Relaxed crystal structures

BiIn3(BO3)4 (R-3c), relaxed in r2SCAN:
{"group": "R-3c", "cell": {"a": 9.8, "c": 16.045}, "sites": [["Bi", "6b", 0, 0, 0], ["In", "18d", 0.5, 0, 0], ["B", "6a", 0, 0, 0.25], ["B", "18e", 0.5022, 0, 0.25], ["O", "18e", 0.8585, 0, 0.25], ["O", "18e", 0.3616, 0, 0.25], ["O", "36f", 0.8614, 0.5038, 0.2416]]}

PbIn6Hf(BO3)8 (R-3), relaxed in r2SCAN:
{"group": "R-3", "cell": {"a": 9.755, "c": 15.919}, "sites": [["Pb", "3a", 0, 0, 0], ["Hf", "3b", 0, 0, 0.5], ["In", "9e", 0.5, 0, 0], ["In", "9d", 0.5, 0, 0.5], ["B", "6c", 0, 0, 0.2545], ["B", "18f", 0.0066, 0.5035, 0.2449], ["O", "18f", 0.8595, 0.0025, 0.255], ["O", "18f", -0.0011, 0.3595, 0.2551], ["O", "18f", 0.8723, 0.5085, 0.2336], ["O", "18f", 0.4914, 0.8473, 0.2459]]}

TlIn5Hf2(BO3)8 (R-3), relaxed in r2SCAN:
{"group": "R-3", "cell": {"a": 4.873, "c": 66.013}, "sites": [["Tl", "3a", 0, 0, 0], ["Hf", "6c", 0, 0, 0.3819], ["In", "6c", 0, 0, 0.7555], ["In", "6c", 0, 0, 0.1278], ["In", "3b", 0, 0, 0.5], ["B", "6c", 0, 0, 0.6985], ["B", "6c", 0, 0, 0.0697], ["B", "6c", 0, 0, 0.4417], ["B", "6c", 0, 0, 0.8139], ["O", "18f", 0.4094, 0.3739, 0.0319], ["O", "18f", 0.2782, -0.0106, 0.0697], ["O", "18f", 0.0499, 0.6658, 0.1084], ["O", "18f", 0.9496, 0.3333, 0.1472]]}

AgIn5Hf2(BO3)8 (R-3), relaxed in r2SCAN:
{"group": "R-3", "cell": {"a": 4.863, "c": 63.163}, "sites": [["Ag", "3a", 0, 0, 0], ["Hf", "6c", 0, 0, 0.3763], ["In", "6c", 0, 0, 0.7518], ["In", "6c", 0, 0, 0.126], ["In", "3b", 0, 0, 0.5], ["B", "6c", 0, 0, 0.692], ["B", "6c", 0, 0, 0.0651], ["B", "6c", 0, 0, 0.4389], ["B", "6c", 0, 0, 0.813], ["O", "18f", 0.4036, 0.366, 0.0257], ["O", "18f", 0.278, -0.0118, 0.0651], ["O", "18f", 0.0494, 0.6657, 0.1056], ["O", "18f", 0.95, 0.3332, 0.1463]]}

TlIn5Zr2(BO3)8 (R-3), relaxed in r2SCAN:
{"group": "R-3", "cell": {"a": 4.879, "c": 66.152}, "sites": [["Tl", "3a", 0, 0, 0], ["Zr", "6c", 0, 0, 0.382], ["In", "6c", 0, 0, 0.7559], ["In", "6c", 0, 0, 0.1279], ["In", "3b", 0, 0, 0.5], ["B", "6c", 0, 0, 0.6983], ["B", "6c", 0, 0, 0.0701], ["B", "6c", 0, 0, 0.4419], ["B", "6c", 0, 0, 0.814], ["O", "18f", 0.4094, 0.3734, 0.0317], ["O", "18f", 0.2797, -0.0068, 0.07], ["O", "18f", 0.0504, 0.6663, 0.1086], ["O", "18f", 0.9493, 0.3333, 0.1473]]}

PbScIn5Hf(BO3)8 (R3), relaxed in r2SCAN:
{"group": "R3", "cell": {"a": 4.87, "c": 64.066}, "sites": [["Pb", "3a", 0, 0, -0.0039], ["Hf", "3a", 0, 0, 0.3797], ["In", "3a", 0, 0, 0.7546], ["In", "3a", 0, 0, 0.1281], ["In", "3a", 0, 0, 0.5015], ["In", "3a", 0, 0, 0.8749], ["In", "3a", 0, 0, 0.2483], ["Sc", "3a", 0, 0, 0.6209], ["B", "3a", 0, 0, 0.6953], ["B", "3a", 0, 0, 0.0678], ["B", "3a", 0, 0, 0.441], ["B", "3a", 0, 0, 0.8144], ["B", "3a", 0, 0, 0.1878], ["B", "3a", 0, 0, 0.5612], ["B", "3a", 0, 0, 0.9343], ["B", "3a", 0, 0, 0.307], ["O", "9b", 0.411, 0.3769, 0.0287], ["O", "9b", 0.2793, -0.0089, 0.0677], ["O", "9b", 0.0512, 0.6687, 0.1075], ["O", "9b", 0.9512, 0.3362, 0.1476], ["O", "9b", 0.7184, 0.003, 0.1877], ["O", "9b", 0.618, 0.6698, 0.2277], ["O", "9b", 0.3868, 0.34, 0.2678], ["O", "9b", 0.2587, -0.0409, 0.3075]]}

TlIn11Hf2(BO3)14 (R-3), relaxed in r2SCAN:
{"group": "R-3", "cell": {"a": 4.857, "c": 112.609}, "sites": [["Tl", "3a", 0, 0, 0], ["Hf", "6c", 0, 0, 0.3619], ["In", "6c", 0, 0, 0.719], ["In", "6c", 0, 0, 0.0752], ["In", "6c", 0, 0, 0.4314], ["In", "6c", 0, 0, 0.7876], ["In", "6c", 0, 0, 0.1438], ["In", "3b", 0, 0, 0.5], ["B", "6c", 0, 0, 0.6854], ["B", "6c", 0, 0, 0.041], ["B", "6c", 0, 0, 0.3971], ["B", "6c", 0, 0, 0.7533], ["B", "6c", 0, 0, 0.1095], ["B", "6c", 0, 0, 0.4657], ["B", "6c", 0, 0, 0.8219], ["O", "18f", 0.4071, 0.3715, 0.0188], ["O", "18f", 0.2788, -0.0108, 0.041], ["O", "18f", 0.0492, 0.6658, 0.0638], ["O", "18f", 0.9503, 0.3333, 0.0866], ["O", "18f", 0.7164, 0, 0.1095], ["O", "18f", 0.617, 0.6667, 0.1324], ["O", "18f", 0.383, 0.3333, 0.1552]]}

PbScIn9Hf(BO3)12 (P3), relaxed in r2SCAN:
{"group": "P3", "cell": {"a": 4.859, "c": 31.729}, "sites": [["Pb", "1a", 0, 0, 0.9911], ["Hf", "1b", "1/3", "2/3", 0.0936], ["In", "1c", "2/3", "1/3", 0.1777], ["In", "1a", 0, 0, 0.259], ["In", "1b", "1/3", "2/3", 0.3401], ["In", "1c", "2/3", "1/3", 0.4212], ["In", "1a", 0, 0, 0.5023], ["In", "1b", "1/3", "2/3", 0.5835], ["In", "1c", "2/3", "1/3", 0.6646], ["In", "1a", 0, 0, 0.7457], ["In", "1b", "1/3", "2/3", 0.8269], ["Sc", "1c", "2/3", "1/3", 0.9064], ["B", "1c", "2/3", "1/3", 0.0581], ["B", "1a", 0, 0, 0.1372], ["B", "1b", "1/3", "2/3", 0.2179], ["B", "1c", "2/3", "1/3", 0.299], ["B", "1a", 0, 0, 0.3801], ["B", "1b", "1/3", "2/3", 0.4613], ["B", "1c", "2/3", "1/3", 0.5424], ["B", "1a", 0, 0, 0.6235], ["B", "1b", "1/3", "2/3", 0.7046], ["B", "1c", "2/3", "1/3", 0.7858], ["B", "1a", 0, 0, 0.8664], ["B", "1b", "1/3", "2/3", 0.946], ["O", "3d", 0.409, 0.3744, 0.0582], ["O", "3d", 0.2794, -0.0096, 0.1371], ["O", "3d", 0.0502, 0.6677, 0.2178], ["O", "3d", 0.9511, 0.3352, 0.2989], ["O", "3d", 0.7174, 0.0019, 0.38], ["O", "3d", 0.6178, 0.6686, 0.4611], ["O", "3d", 0.3841, 0.3352, 0.5423], ["O", "3d", 0.2845, 0.0019, 0.6234], ["O", "3d", 0.0507, 0.6686, 0.7045], ["O", "3d", 0.9513, 0.3355, 0.7856], ["O", "3d", 0.7193, 0.0061, 0.8666], ["O", "3d", 0.593, 0.6265, 0.9469]]}

PbYIn9Hf(BO3)12 (P3), relaxed in r2SCAN:
{"group": "P3", "cell": {"a": 4.872, "c": 32.056}, "sites": [["Pb", "1a", 0, 0, 0.9965], ["Hf", "1b", "1/3", "2/3", 0.0983], ["In", "1c", "2/3", "1/3", 0.1813], ["In", "1a", 0, 0, 0.2615], ["In", "1b", "1/3", "2/3", 0.3415], ["In", "1c", "2/3", "1/3", 0.4216], ["In", "1a", 0, 0, 0.5016], ["In", "1b", "1/3", "2/3", 0.5817], ["In", "1c", "2/3", "1/3", 0.6617], ["In", "1a", 0, 0, 0.7417], ["In", "1b", "1/3", "2/3", 0.8216], ["Y", "1c", "2/3", "1/3", 0.906], ["B", "1c", "2/3", "1/3", 0.0633], ["B", "1a", 0, 0, 0.1415], ["B", "1b", "1/3", "2/3", 0.2211], ["B", "1c", "2/3", "1/3", 0.3011], ["B", "1a", 0, 0, 0.3812], ["B", "1b", "1/3", "2/3", 0.4612], ["B", "1c", "2/3", "1/3", 0.5413], ["B", "1a", 0, 0, 0.6213], ["B", "1b", "1/3", "2/3", 0.7013], ["B", "1c", "2/3", "1/3", 0.7814], ["B", "1a", 0, 0, 0.8612], ["B", "1b", "1/3", "2/3", 0.9509], ["O", "3d", 0.4116, 0.3773, 0.0633], ["O", "3d", 0.2788, -0.0095, 0.1414], ["O", "3d", 0.0505, 0.6672, 0.221], ["O", "3d", 0.9503, 0.3346, 0.301], ["O", "3d", 0.7177, 0.0014, 0.3811], ["O", "3d", 0.617, 0.6681, 0.4611], ["O", "3d", 0.3844, 0.3347, 0.5412], ["O", "3d", 0.2837, 0.0014, 0.6212], ["O", "3d", 0.051, 0.6679, 0.7013], ["O", "3d", 0.9494, 0.3331, 0.7814], ["O", "3d", 0.7114, -0.0136, 0.8622], ["O", "3d", 0.6059, 0.6504, 0.951]]}

TlIn11Th2(BO3)14 (R-3), relaxed in r2SCAN:
{"group": "R-3", "cell": {"a": 4.881, "c": 115.621}, "sites": [["Tl", "3a", 0, 0, 0], ["Th", "6c", 0, 0, 0.3636], ["In", "6c", 0, 0, 0.7227], ["In", "6c", 0, 0, 0.0781], ["In", "6c", 0, 0, 0.4336], ["In", "6c", 0, 0, 0.789], ["In", "6c", 0, 0, 0.1445], ["In", "3b", 0, 0, 0.5], ["B", "6c", 0, 0, 0.6855], ["B", "6c", 0, 0, 0.045], ["B", "6c", 0, 0, 0.4003], ["B", "6c", 0, 0, 0.7558], ["B", "6c", 0, 0, 0.1113], ["B", "6c", 0, 0, 0.4668], ["B", "6c", 0, 0, 0.8223], ["O", "18f", 0.3801, 0.3195, 0.0192], ["O", "18f", 0.2903, 0.0185, 0.0446], ["O", "18f", 0.052, 0.6688, 0.067], ["O", "18f", 0.9493, 0.3335, 0.0892], ["O", "18f", 0.7174, 0, 0.1113], ["O", "18f", 0.6159, 0.6667, 0.1335], ["O", "18f", 0.3841, 0.3333, 0.1556]]}

TlPbIn9Hf3(BO3)14 (R3), relaxed in r2SCAN:
{"group": "R3", "cell": {"a": 4.881, "c": 114.671}, "sites": [["Pb", "3a", 0, 0, 0.9975], ["Tl", "3a", 0, 0, 0.2789], ["Hf", "3a", 0, 0, 0.359], ["Hf", "3a", 0, 0, 0.9173], ["Hf", "3a", 0, 0, 0.6398], ["In", "3a", 0, 0, 0.7155], ["In", "3a", 0, 0, 0.0712], ["In", "3a", 0, 0, 0.4269], ["In", "3a", 0, 0, 0.7825], ["In", "3a", 0, 0, 0.1382], ["In", "3a", 0, 0, 0.4938], ["In", "3a", 0, 0, 0.8495], ["In", "3a", 0, 0, 0.2051], ["In", "3a", 0, 0, 0.5608], ["B", "3a", 0, 0, 0.6825], ["B", "3a", 0, 0, 0.0377], ["B", "3a", 0, 0, 0.3932], ["B", "3a", 0, 0, 0.7489], ["B", "3a", 0, 0, 0.1045], ["B", "3a", 0, 0, 0.4602], ["B", "3a", 0, 0, 0.8159], ["B", "3a", 0, 0, 0.1715], ["B", "3a", 0, 0, 0.5272], ["B", "3a", 0, 0, 0.8828], ["B", "3a", 0, 0, 0.2384], ["B", "3a", 0, 0, 0.5935], ["B", "3a", 0, 0, 0.9635], ["B", "3a", 0, 0, 0.3186], ["O", "9b", 0.412, 0.3775, 0.0159], ["O", "9b", 0.2784, -0.0095, 0.0377], ["O", "9b", 0.0511, 0.6676, 0.0599], ["O", "9b", 0.9501, 0.3351, 0.0822], ["O", "9b", 0.7183, 0.0018, 0.1045], ["O", "9b", 0.6168, 0.6685, 0.1268], ["O", "9b", 0.385, 0.3351, 0.1492], ["O", "9b", 0.2835, 0.0018, 0.1715], ["O", "9b", 0.0517, 0.6685, 0.1938], ["O", "9b", 0.9506, 0.3359, 0.2161], ["O", "9b", 0.7227, 0.0114, 0.2383], ["O", "9b", 0.5899, 0.6259, 0.2601], ["O", "9b", 0.4064, 0.3682, 0.2969], ["O", "9b", 0.2544, -0.0469, 0.3189]]}

AgIn5Hf2(BO3)8 (P63/m), relaxed in r2SCAN:
{"group": "P6_3/m", "cell": {"a": 4.859, "c": 42.275}, "sites": [["Ag", "2d", "2/3", "1/3", 0.25], ["Hf", "4e", 0, 0, 0.1851], ["In", "4f", "1/3", "2/3", 0.1219], ["In", "4f", "2/3", "1/3", 0.0609], ["In", "2b", 0, 0, 0], ["B", "4f", "1/3", "2/3", 0.211], ["B", "4f", "2/3", "1/3", 0.1519], ["B", "4e", 0, 0, 0.0914], ["B", "4f", "1/3", "2/3", 0.0305], ["O", "12i", 0.0678, 0.6956, 0.2106], ["O", "12i", 0.9446, 0.3209, 0.1518], ["O", "12i", 0.7158, 0.9989, 0.0913], ["O", "12i", 0.6168, 0.6666, 0.0304]]}

AgIn5Hf2(BO3)8 (P-1), relaxed in r2SCAN:
{"group": "P-1", "cell": {"a": 7.663, "b": 7.687, "c": 7.662, "alpha": 78.34, "beta": 78.71, "gamma": 78.49}, "sites": [["Ag", "1a", 0, 0, 0], ["Hf", "1d", 0.5, 0, 0], ["Hf", "1c", 0, 0.5, 0], ["In", "1b", 0, 0, 0.5], ["In", "1e", 0.5, 0.5, 0], ["In", "1f", 0.5, 0, 0.5], ["In", "1g", 0, 0.5, 0.5], ["In", "1h", 0.5, 0.5, 0.5], ["B", "2i", 0.2526, 0.2488, 0.2496], ["B", "2i", 0.2471, 0.7485, 0.7423], ["B", "2i", 0.7438, 0.2551, 0.7471], ["B", "2i", 0.7481, 0.7429, 0.2511], ["O", "2i", 0.1128, 0.3941, 0.2394], ["O", "2i", 0.2517, 0.1139, 0.3957], ["O", "2i", 0.397, 0.2417, 0.1075], ["O", "2i", 0.2452, 0.6079, 0.892], ["O", "2i", 0.8922, 0.2552, 0.6131], ["O", "2i", 0.6114, 0.8921, 0.2429], ["O", "2i", 0.1021, 0.8783, 0.7329], ["O", "2i", 0.7208, 0.109, 0.8773], ["O", "2i", 0.8809, 0.7214, 0.1083], ["O", "2i", 0.7461, 0.6104, 0.4024], ["O", "2i", 0.3978, 0.7479, 0.6082], ["O", "2i", 0.6085, 0.4057, 0.7491]]}
